Relaxed structures from a DFT study of a neutral C atom on Si's site in clean Si(001)-2×1, with its top two layers of Ge

They can include metastable forms and reference structures, such as a clean host or a free molecule. Learned potentials proposed many of the starting structures, and made any amorphous part.

A slab (CGe32H32Si191), relaxed in r2SCAN+rVV10 with the first 64 atoms held:
256
Lattice="15.3748 0 0 0 15.3748 0 0 0 32.5" pbc="T T F"
H 1.133 1.922 6
H 2.711 1.922 6
H 4.977 1.922 6
H 6.554 1.922 6
H 8.82 1.922 6
H 10.398 1.922 6
H 12.664 1.922 6
H 14.242 1.922 6
H 1.133 5.766 6
H 2.711 5.766 6
H 4.977 5.766 6
H 6.554 5.766 6
H 8.82 5.766 6
H 10.398 5.766 6
H 12.664 5.766 6
H 14.242 5.766 6
H 1.133 9.609 6
H 2.711 9.609 6
H 4.977 9.609 6
H 6.554 9.609 6
H 8.82 9.609 6
H 10.398 9.609 6
H 12.664 9.609 6
H 14.242 9.609 6
H 1.133 13.453 6
H 2.711 13.453 6
H 4.977 13.453 6
H 6.554 13.453 6
H 8.82 13.453 6
H 10.398 13.453 6
H 12.664 13.453 6
H 14.242 13.453 6
Si 0 1.922 6.968
Si 3.844 1.922 6.968
Si 7.687 1.922 6.968
Si 11.531 1.922 6.968
Si 0 5.766 6.968
Si 3.844 5.766 6.968
Si 7.687 5.766 6.968
Si 11.531 5.766 6.968
Si 0 9.609 6.968
Si 3.844 9.609 6.968
Si 7.687 9.609 6.968
Si 11.531 9.609 6.968
Si 0 13.453 6.968
Si 3.844 13.453 6.968
Si 7.687 13.453 6.968
Si 11.531 13.453 6.968
Si 0 0 8.327
Si 3.844 0 8.327
Si 7.687 0 8.327
Si 11.531 0 8.327
Si 0 3.844 8.327
Si 3.844 3.844 8.327
Si 7.687 3.844 8.327
Si 11.531 3.844 8.327
Si 0 7.687 8.327
Si 3.844 7.687 8.327
Si 7.687 7.687 8.327
Si 11.531 7.687 8.327
Si 0 11.531 8.327
Si 3.844 11.531 8.327
Si 7.687 11.531 8.327
Si 11.531 11.531 8.327
Si 5.766 0 9.685
Si 9.609 -0.001 9.682
Si 13.452 0 9.685
Si 1.922 3.842 9.684
Si 5.766 3.843 9.686
Si 9.609 3.843 9.682
Si 13.453 3.843 9.686
Si 1.922 7.689 9.684
Si 5.766 7.688 9.686
Si 9.609 7.688 9.682
Si 13.453 7.688 9.686
Si 1.922 11.534 9.684
Si 5.766 11.532 9.685
Si 9.609 11.532 9.682
Si 13.453 11.531 9.685
Si 1.922 15.372 9.684
Si 1.922 1.917 11.04
Si 5.766 1.921 11.046
Si 9.609 1.92 11.037
Si 13.452 1.92 11.046
Si 1.922 5.766 11.038
Si 5.766 5.766 11.044
Si 9.609 5.766 11.037
Si 13.452 5.765 11.044
Si 1.922 9.614 11.04
Si 5.767 9.611 11.046
Si 9.609 9.611 11.037
Si 13.452 9.611 11.046
Si 1.922 13.453 11.049
Si 5.767 13.453 11.045
Si 9.609 13.453 11.04
Si 13.451 13.453 11.045
Si 0.003 1.917 12.401
Si 3.841 1.917 12.402
Si 7.693 1.919 12.4
Si 11.525 1.921 12.401
Si 0.003 5.765 12.399
Si 3.841 5.766 12.399
Si 7.692 5.765 12.399
Si 11.526 5.766 12.399
Si 0.002 9.614 12.402
Si 3.841 9.614 12.401
Si 7.693 9.61 12.401
Si 11.525 9.612 12.4
Si 3.847 13.453 12.406
Si 7.692 13.452 12.403
Si 11.527 13.454 12.403
Si 15.371 13.453 12.406
Si -0.001 -0.001 13.768
Si 11.524 0.001 13.763
Si 0.003 3.84 13.755
Si 3.834 3.841 13.754
Si 7.693 3.842 13.755
Si 11.519 3.844 13.757
Si 0.01 7.69 13.754
Si 3.841 7.691 13.755
Si 7.699 7.687 13.756
Si 11.526 7.689 13.756
Si 3.845 11.532 13.768
Si 7.694 11.531 13.763
Si 11.52 11.533 13.763
Si 15.369 11.533 13.768
Si 3.849 15.373 13.768
Si 7.699 15.373 13.763
Si 13.443 0.008 15.12
Si 1.918 3.841 15.125
Si 5.762 3.838 15.096
Si 9.605 3.844 15.131
Si 13.448 3.843 15.098
Si 1.926 7.69 15.125
Si 5.771 7.688 15.098
Si 9.614 7.687 15.131
Si 13.456 7.693 15.096
Si 1.919 11.538 15.126
Si 5.775 11.523 15.12
Si 9.606 11.534 15.138
Si 13.437 11.533 15.121
Si 1.924 15.368 15.126
Si 5.781 15.373 15.121
Si 9.612 15.372 15.138
Si 5.762 5.762 16.439
Si 13.457 5.769 16.439
Si 1.919 1.913 16.482
Si 5.776 1.929 16.467
Si 9.607 1.922 16.497
Si 13.435 1.937 16.473
Si 1.922 5.766 16.485
Si 9.609 5.766 16.495
Si 1.925 9.618 16.482
Si 5.784 9.594 16.473
Si 9.612 9.609 16.497
Si 13.442 9.602 16.466
Si 5.783 13.446 16.475
Si 1.922 13.453 16.5
Si 9.609 13.453 16.509
Si 13.436 13.46 16.475
Si 3.859 1.907 17.82
Si 15.355 1.924 17.823
Si 3.865 5.753 17.819
Si 7.655 5.762 17.82
Si 11.564 5.769 17.819
Si 15.353 5.778 17.819
Si 3.863 9.607 17.823
Si 15.36 9.624 17.82
Si 3.871 13.441 17.835
Si 15.348 13.465 17.835
Si 7.68 1.931 17.853
Si 11.527 1.949 17.861
Si 7.691 9.582 17.861
Si 11.538 9.6 17.853
Si 7.683 13.443 17.869
Si 11.535 13.463 17.869
Si 7.637 0.009 19.211
Si 11.527 0.03 19.219
Si 15.318 0.012 19.195
Si 3.879 3.824 19.171
Si 7.69 3.865 19.205
Si 11.543 3.881 19.221
Si 15.363 3.851 19.165
Si 7.676 7.65 19.221
Si 3.855 7.681 19.165
Si 11.528 7.666 19.205
Si 15.34 7.707 19.171
Si 3.9 11.519 19.195
Si 7.691 11.501 19.219
Si 11.581 11.522 19.211
Si 15.355 11.542 19.186
Si 3.864 15.364 19.186
Si 9.57 0.08 20.523
Si 1.934 3.85 20.469
Si 1.91 7.682 20.469
Si 1.937 11.535 20.47
Si 9.648 11.451 20.523
Si 1.906 15.371 20.47
Si 13.425 0.021 20.629
Si 5.774 3.817 20.578
Si 13.483 3.85 20.58
Si 9.607 4.113 20.564
Si 9.612 7.418 20.564
Si 5.736 7.681 20.58
Si 13.445 7.714 20.577
Si 5.793 11.51 20.63
Si 13.481 11.551 20.628
Si 5.737 15.355 20.629
C 9.609 5.765 21.536
Si 1.924 1.923 21.791
Si 1.922 5.766 21.821
Si 1.92 9.609 21.791
Si 1.922 13.453 21.811
Si 9.609 13.453 21.794
Si 9.61 2.083 21.859
Si 5.817 5.745 21.905
Si 13.402 5.786 21.905
Si 9.608 9.447 21.859
Si 5.761 1.909 21.992
Si 13.466 1.953 21.996
Si 5.752 9.578 21.996
Si 13.457 9.622 21.992
Si 5.769 13.428 22.008
Si 13.45 13.478 22.008
Ge 8.029 5.774 22.878
Ge 11.19 5.757 22.878
Ge 0.066 1.802 23.335
Ge 3.784 2.049 23.334
Ge 3.857 5.621 23.339
Ge 15.361 5.91 23.338
Ge 0.059 9.481 23.334
Ge 3.778 9.728 23.335
Ge 11.458 13.421 23.332
Ge 7.76 13.485 23.332
Ge 7.685 1.696 23.422
Ge 11.518 2.171 23.375
Ge 7.701 9.36 23.375
Ge 11.534 9.836 23.421
Ge 3.792 13.303 23.354
Ge 0.052 13.602 23.353
Ge 8.714 3.751 24.039
Ge 10.505 7.78 24.039
Ge 10.565 0.118 24.191
Ge 0.957 3.872 24.165
Ge 2.886 7.658 24.166
Ge 8.653 11.413 24.191
Ge 0.969 11.54 24.18
Ge 2.875 15.365 24.18
Ge 11.034 4.146 24.822
Ge 8.185 7.385 24.822
Ge 0.51 0.019 25.032
Ge 3.332 3.841 25.018
Ge 0.51 7.689 25.018
Ge 3.333 11.511 25.032
Ge 11.009 11.634 25.042
Ge 8.21 15.272 25.043

A slab (CGe32H32Si191), relaxed in r2SCAN+rVV10 with the first 64 atoms held:
256
Lattice="15.3748 0 0 0 15.3748 0 0 0 32.5" pbc="T T F"
H 1.133 1.922 6
H 2.711 1.922 6
H 4.977 1.922 6
H 6.554 1.922 6
H 8.82 1.922 6
H 10.398 1.922 6
H 12.664 1.922 6
H 14.242 1.922 6
H 1.133 5.766 6
H 2.711 5.766 6
H 4.977 5.766 6
H 6.554 5.766 6
H 8.82 5.766 6
H 10.398 5.766 6
H 12.664 5.766 6
H 14.242 5.766 6
H 1.133 9.609 6
H 2.711 9.609 6
H 4.977 9.609 6
H 6.554 9.609 6
H 8.82 9.609 6
H 10.398 9.609 6
H 12.664 9.609 6
H 14.242 9.609 6
H 1.133 13.453 6
H 2.711 13.453 6
H 4.977 13.453 6
H 6.554 13.453 6
H 8.82 13.453 6
H 10.398 13.453 6
H 12.664 13.453 6
H 14.242 13.453 6
Si 0 1.922 6.968
Si 3.844 1.922 6.968
Si 7.687 1.922 6.968
Si 11.531 1.922 6.968
Si 0 5.766 6.968
Si 3.844 5.766 6.968
Si 7.687 5.766 6.968
Si 11.531 5.766 6.968
Si 0 9.609 6.968
Si 3.844 9.609 6.968
Si 7.687 9.609 6.968
Si 11.531 9.609 6.968
Si 0 13.453 6.968
Si 3.844 13.453 6.968
Si 7.687 13.453 6.968
Si 11.531 13.453 6.968
Si 0 0 8.327
Si 3.844 0 8.327
Si 7.687 0 8.327
Si 11.531 0 8.327
Si 0 3.844 8.327
Si 3.844 3.844 8.327
Si 7.687 3.844 8.327
Si 11.531 3.844 8.327
Si 0 7.687 8.327
Si 3.844 7.687 8.327
Si 7.687 7.687 8.327
Si 11.531 7.687 8.327
Si 0 11.531 8.327
Si 3.844 11.531 8.327
Si 7.687 11.531 8.327
Si 11.531 11.531 8.327
Si 1.921 0 9.681
Si 5.766 0 9.688
Si 9.611 0 9.681
Si 13.453 0 9.696
Si 1.921 3.844 9.68
Si 5.765 3.844 9.686
Si 9.609 3.845 9.68
Si 13.453 3.845 9.687
Si 1.922 7.687 9.681
Si 5.766 7.687 9.686
Si 9.61 7.687 9.681
Si 13.453 7.687 9.688
Si 1.921 11.53 9.68
Si 5.765 11.531 9.686
Si 9.609 11.53 9.68
Si 13.453 11.53 9.687
Si 1.92 1.923 11.035
Si 5.766 1.924 11.047
Si 9.611 1.923 11.036
Si 1.922 5.766 11.036
Si 5.766 5.766 11.046
Si 9.61 5.766 11.036
Si 13.453 5.766 11.049
Si 1.922 9.609 11.036
Si 5.766 9.609 11.046
Si 9.61 9.609 11.036
Si 13.453 9.609 11.049
Si 1.92 13.452 11.035
Si 5.766 13.451 11.047
Si 9.611 13.451 11.036
Si 13.453 1.929 11.055
Si 13.453 13.445 11.056
Si 0.01 1.931 12.407
Si 3.836 1.924 12.397
Si 7.696 1.924 12.397
Si 11.521 1.931 12.408
Si 0.007 5.766 12.402
Si 3.838 5.767 12.398
Si 7.694 5.766 12.398
Si 11.524 5.767 12.402
Si 0.007 9.608 12.402
Si 3.838 9.609 12.398
Si 7.694 9.608 12.398
Si 11.524 9.608 12.402
Si 0.01 13.444 12.407
Si 11.521 13.444 12.408
Si 3.835 13.451 12.397
Si 7.696 13.451 12.397
Si 0.005 0 13.752
Si 3.829 0.001 13.75
Si 7.696 0 13.75
Si 11.521 0 13.753
Si 3.836 3.846 13.757
Si 7.702 3.845 13.758
Si 0.022 3.854 13.773
Si 11.516 3.856 13.774
Si 0.008 7.687 13.76
Si 3.833 7.688 13.757
Si 7.692 7.687 13.757
Si 11.518 7.688 13.761
Si 0.022 11.519 13.773
Si 3.836 11.53 13.758
Si 7.702 11.529 13.757
Si 11.515 11.519 13.774
Si 1.915 0 15.125
Si 5.762 0 15.084
Si 9.609 0 15.125
Si 13.45 0 15.093
Si 5.769 3.842 15.089
Si 13.457 3.848 15.101
Si 1.921 7.688 15.137
Si 5.762 7.688 15.096
Si 9.602 7.687 15.137
Si 13.45 7.687 15.096
Si 5.77 11.533 15.089
Si 13.457 11.527 15.101
Si 1.941 3.863 15.158
Si 9.598 3.864 15.159
Si 1.941 11.512 15.158
Si 9.598 11.511 15.159
Si 5.767 1.919 16.434
Si 13.454 1.921 16.445
Si 5.766 5.76 16.439
Si 13.454 5.77 16.449
Si 5.766 9.615 16.44
Si 13.454 9.605 16.45
Si 5.767 13.457 16.434
Si 13.454 13.454 16.445
Si 1.918 1.921 16.493
Si 9.615 1.92 16.492
Si 1.948 5.795 16.536
Si 9.581 5.796 16.537
Si 1.948 9.58 16.535
Si 9.581 9.579 16.537
Si 1.917 13.455 16.493
Si 9.615 13.454 16.492
Si 3.868 1.916 17.812
Si 7.666 1.92 17.811
Si 11.562 1.916 17.83
Si 15.346 1.921 17.831
Si 11.554 5.769 17.83
Si 15.352 5.768 17.833
Si 11.555 9.604 17.83
Si 15.352 9.608 17.833
Si 3.868 13.459 17.811
Si 7.666 13.456 17.811
Si 11.562 13.458 17.83
Si 15.346 13.454 17.831
Si 3.917 5.808 17.876
Si 7.612 5.808 17.879
Si 3.917 9.567 17.876
Si 7.612 9.568 17.879
Si 3.897 0 19.172
Si 7.675 0 19.165
Si 11.598 0 19.201
Si 15.347 0 19.192
Si 3.867 3.843 19.155
Si 7.634 3.842 19.162
Si 11.556 3.841 19.18
Si 15.319 3.843 19.19
Si 0.012 7.688 19.185
Si 11.545 7.687 19.186
Si 3.867 11.533 19.155
Si 7.634 11.533 19.162
Si 11.557 11.533 19.179
Si 15.318 11.533 19.19
Si 4.144 7.688 19.335
Si 7.398 7.687 19.336
Si 9.59 3.844 20.448
Si 2.026 7.689 20.442
Si 9.529 7.686 20.43
Si 9.591 11.528 20.447
Si 1.941 0.001 20.457
Si 9.629 -0.001 20.461
Si 1.913 3.845 20.45
C 5.773 7.688 20.522
Si 1.912 11.534 20.451
Si 5.795 0.001 20.583
Si 13.428 3.842 20.626
Si 5.743 3.932 20.57
Si 13.473 7.687 20.623
Si 5.743 11.443 20.57
Si 13.428 11.532 20.626
Si 13.481 0 20.653
Si 5.762 6.063 21.698
Si 5.762 9.313 21.697
Si 1.936 1.924 21.788
Si 9.614 1.925 21.79
Si 1.906 5.773 21.772
Si 9.605 5.777 21.761
Si 1.906 9.605 21.771
Si 9.606 9.594 21.76
Si 9.615 13.447 21.789
Si 1.935 13.454 21.79
Si 5.772 1.963 21.946
Si 5.772 13.413 21.946
Si 13.461 1.934 22.028
Si 13.444 5.765 22.002
Si 13.443 9.609 22.002
Si 13.46 13.439 22.028
Ge 7.654 5.715 23.174
Ge 3.855 5.981 23.193
Ge 3.855 9.394 23.194
Ge 7.654 9.663 23.174
Ge 3.824 1.782 23.304
Ge 0.088 2.072 23.35
Ge 7.724 2.06 23.304
Ge 0.057 5.63 23.328
Ge 11.453 5.908 23.326
Ge 11.452 9.471 23.325
Ge 0.058 9.739 23.328
Ge 7.726 13.319 23.301
Ge 3.824 13.593 23.304
Ge 11.464 1.803 23.359
Ge 0.085 13.297 23.353
Ge 11.464 13.575 23.36
Ge 3.003 3.899 24.063
Ge 10.488 3.867 24.145
Ge 0.999 7.684 24.135
Ge 8.633 7.689 24.117
Ge 3.004 11.475 24.063
Ge 10.487 11.512 24.146
Ge 8.631 0.003 24.164
Ge 0.994 15.371 24.163
Ge 8.073 3.923 24.91
Ge 8.072 11.457 24.909
Ge 3.368 0 25.001
Ge 10.992 0.001 25.027
Ge 0.65 3.876 24.999
Ge 3.374 7.687 24.953
Ge 10.983 7.689 25.02
Ge 0.65 11.493 25

A slab (CGe32H32Si191), relaxed in r2SCAN+rVV10 with the first 64 atoms held:
256
Lattice="15.3748 0 0 0 15.3748 0 0 0 32.5" pbc="T T F"
H 1.133 1.922 6
H 2.711 1.922 6
H 4.977 1.922 6
H 6.554 1.922 6
H 8.82 1.922 6
H 10.398 1.922 6
H 12.664 1.922 6
H 14.242 1.922 6
H 1.133 5.766 6
H 2.711 5.766 6
H 4.977 5.766 6
H 6.554 5.766 6
H 8.82 5.766 6
H 10.398 5.766 6
H 12.664 5.766 6
H 14.242 5.766 6
H 1.133 9.609 6
H 2.711 9.609 6
H 4.977 9.609 6
H 6.554 9.609 6
H 8.82 9.609 6
H 10.398 9.609 6
H 12.664 9.609 6
H 14.242 9.609 6
H 1.133 13.453 6
H 2.711 13.453 6
H 4.977 13.453 6
H 6.554 13.453 6
H 8.82 13.453 6
H 10.398 13.453 6
H 12.664 13.453 6
H 14.242 13.453 6
Si 0 1.922 6.968
Si 3.844 1.922 6.968
Si 7.687 1.922 6.968
Si 11.531 1.922 6.968
Si 0 5.766 6.968
Si 3.844 5.766 6.968
Si 7.687 5.766 6.968
Si 11.531 5.766 6.968
Si 0 9.609 6.968
Si 3.844 9.609 6.968
Si 7.687 9.609 6.968
Si 11.531 9.609 6.968
Si 0 13.453 6.968
Si 3.844 13.453 6.968
Si 7.687 13.453 6.968
Si 11.531 13.453 6.968
Si 0 0 8.327
Si 3.844 0 8.327
Si 7.687 0 8.327
Si 11.531 0 8.327
Si 0 3.844 8.327
Si 3.844 3.844 8.327
Si 7.687 3.844 8.327
Si 11.531 3.844 8.327
Si 0 7.687 8.327
Si 3.844 7.687 8.327
Si 7.687 7.687 8.327
Si 11.531 7.687 8.327
Si 0 11.531 8.327
Si 3.844 11.531 8.327
Si 7.687 11.531 8.327
Si 11.531 11.531 8.327
Si 1.921 0 9.682
Si 5.765 0 9.688
Si 9.61 0 9.681
Si 13.453 0 9.696
Si 1.922 3.845 9.68
Si 5.766 3.844 9.686
Si 9.61 3.845 9.68
Si 13.453 3.845 9.687
Si 1.921 7.687 9.68
Si 5.765 7.687 9.686
Si 9.609 7.687 9.681
Si 13.453 7.687 9.688
Si 1.922 11.53 9.68
Si 5.766 11.531 9.686
Si 9.61 11.53 9.68
Si 13.453 11.53 9.687
Si 1.92 1.923 11.036
Si 5.766 1.924 11.047
Si 9.611 1.923 11.036
Si 1.921 5.766 11.036
Si 5.766 5.766 11.046
Si 9.61 5.766 11.036
Si 13.453 5.766 11.049
Si 1.921 9.609 11.036
Si 5.766 9.609 11.046
Si 9.61 9.609 11.036
Si 13.453 9.609 11.049
Si 1.92 13.451 11.036
Si 5.766 13.451 11.047
Si 9.611 13.451 11.036
Si 13.453 1.929 11.055
Si 13.453 13.446 11.055
Si 0.01 1.931 12.408
Si 3.836 1.925 12.397
Si 7.696 1.924 12.397
Si 11.521 1.931 12.407
Si 0.007 5.767 12.402
Si 3.838 5.766 12.398
Si 7.694 5.766 12.398
Si 11.524 5.767 12.402
Si 0.007 9.608 12.402
Si 3.837 9.609 12.398
Si 7.694 9.608 12.398
Si 11.524 9.609 12.402
Si 0.01 13.443 12.408
Si 11.521 13.444 12.407
Si 3.836 13.451 12.397
Si 7.696 13.45 12.397
Si 3.835 0 13.75
Si 0.01 0 13.753
Si 7.702 0 13.751
Si 11.527 0 13.752
Si 3.83 3.846 13.757
Si 7.696 3.845 13.757
Si 0.016 3.856 13.774
Si 11.51 3.855 13.773
Si 0.013 7.687 13.761
Si 3.839 7.688 13.756
Si 7.699 7.687 13.757
Si 11.523 7.688 13.76
Si 0.016 11.519 13.774
Si 3.83 11.529 13.757
Si 7.696 11.529 13.757
Si 11.51 11.52 13.773
Si 1.922 0 15.125
Si 5.769 0 15.083
Si 9.617 0 15.125
Si 13.456 0 15.093
Si 5.762 3.842 15.089
Si 13.449 3.848 15.101
Si 1.929 7.687 15.137
Si 5.769 7.687 15.096
Si 9.61 7.687 15.137
Si 13.456 7.688 15.096
Si 5.762 11.533 15.089
Si 13.449 11.527 15.101
Si 1.933 3.864 15.159
Si 9.591 3.863 15.158
Si 1.933 11.51 15.159
Si 9.591 11.511 15.158
Si 5.765 1.919 16.433
Si 13.452 1.921 16.445
Si 5.766 5.761 16.44
Si 5.766 9.614 16.44
Si 5.765 13.456 16.434
Si 13.452 13.454 16.445
Si 1.916 1.921 16.492
Si 9.614 1.92 16.493
Si 1.95 5.796 16.537
Si 9.583 5.795 16.536
Si 13.452 5.77 16.45
Si 1.95 9.578 16.537
Si 9.583 9.58 16.536
Si 13.452 9.605 16.45
Si 1.916 13.454 16.491
Si 9.614 13.454 16.493
Si 3.866 1.92 17.811
Si 7.664 1.916 17.811
Si 11.56 1.92 17.832
Si 15.345 1.916 17.831
Si 11.554 5.767 17.834
Si 15.352 5.77 17.83
Si 11.554 9.607 17.834
Si 15.352 9.605 17.831
Si 3.866 13.455 17.81
Si 7.664 13.459 17.811
Si 11.56 13.454 17.831
Si 15.345 13.459 17.83
Si 3.919 5.808 17.878
Si 7.615 5.809 17.876
Si 3.919 9.567 17.879
Si 7.615 9.566 17.876
Si 3.857 0 19.164
Si 7.636 0 19.172
Si 11.561 -0.001 19.193
Si 15.31 0 19.201
Si 3.897 3.842 19.161
Si 7.664 3.842 19.154
Si 11.587 3.842 19.191
Si 15.348 3.842 19.179
Si 11.518 7.687 19.186
Si 15.361 7.687 19.187
Si 3.897 11.533 19.161
Si 7.663 11.533 19.154
Si 11.587 11.533 19.191
Si 15.348 11.534 19.179
Si 4.134 7.687 19.336
Si 7.387 7.687 19.336
Si 1.94 3.846 20.446
Si 2.003 7.689 20.43
Si 9.505 7.687 20.443
Si 1.94 11.533 20.446
Si 1.904 0.001 20.461
Si 9.591 0 20.458
Si 9.617 3.843 20.45
C 5.758 7.687 20.521
Si 9.617 11.532 20.45
Si 5.737 -0.001 20.582
Si 13.478 3.842 20.627
Si 5.788 3.932 20.57
Si 13.433 7.687 20.623
Si 5.788 11.443 20.57
Si 13.478 11.533 20.627
Si 13.427 0 20.654
Si 5.77 6.063 21.696
Si 5.769 9.311 21.696
Si 1.918 1.928 21.788
Si 9.597 1.923 21.788
Si 1.926 5.779 21.759
Si 9.627 5.77 21.772
Si 1.925 9.599 21.758
Si 9.626 9.604 21.771
Si 1.919 13.45 21.789
Si 9.597 13.451 21.789
Si 5.761 1.962 21.945
Si 5.761 13.412 21.945
Si 13.447 1.934 22.03
Si 13.463 5.765 22.003
Si 13.463 9.609 22.003
Si 13.447 13.44 22.03
Ge 3.879 5.71 23.173
Ge 7.677 5.981 23.194
Ge 7.676 9.394 23.192
Ge 3.876 9.659 23.17
Ge 7.708 1.781 23.302
Ge 3.806 2.053 23.3
Ge 11.475 5.633 23.331
Ge 0.081 5.902 23.325
Ge 0.081 9.47 23.325
Ge 11.473 9.74 23.328
Ge 3.808 13.316 23.302
Ge 7.708 13.594 23.304
Ge 0.07 1.8 23.359
Ge 11.444 2.074 23.351
Ge 11.445 13.299 23.352
Ge 0.071 13.572 23.359
Ge 1.047 3.863 24.149
Ge 8.526 3.899 24.064
Ge 2.897 7.684 24.112
Ge 10.535 7.686 24.14
Ge 1.047 11.508 24.149
Ge 8.526 11.475 24.064
Ge 10.539 -0.001 24.165
Ge 2.903 15.372 24.167
Ge 3.466 3.917 24.909
Ge 3.466 11.45 24.908
Ge 0.541 -0.001 25.027
Ge 8.163 0.001 25.001
Ge 10.882 3.877 25.001
Ge 0.547 7.686 25.019
Ge 8.158 7.688 24.953
Ge 10.882 11.494 25
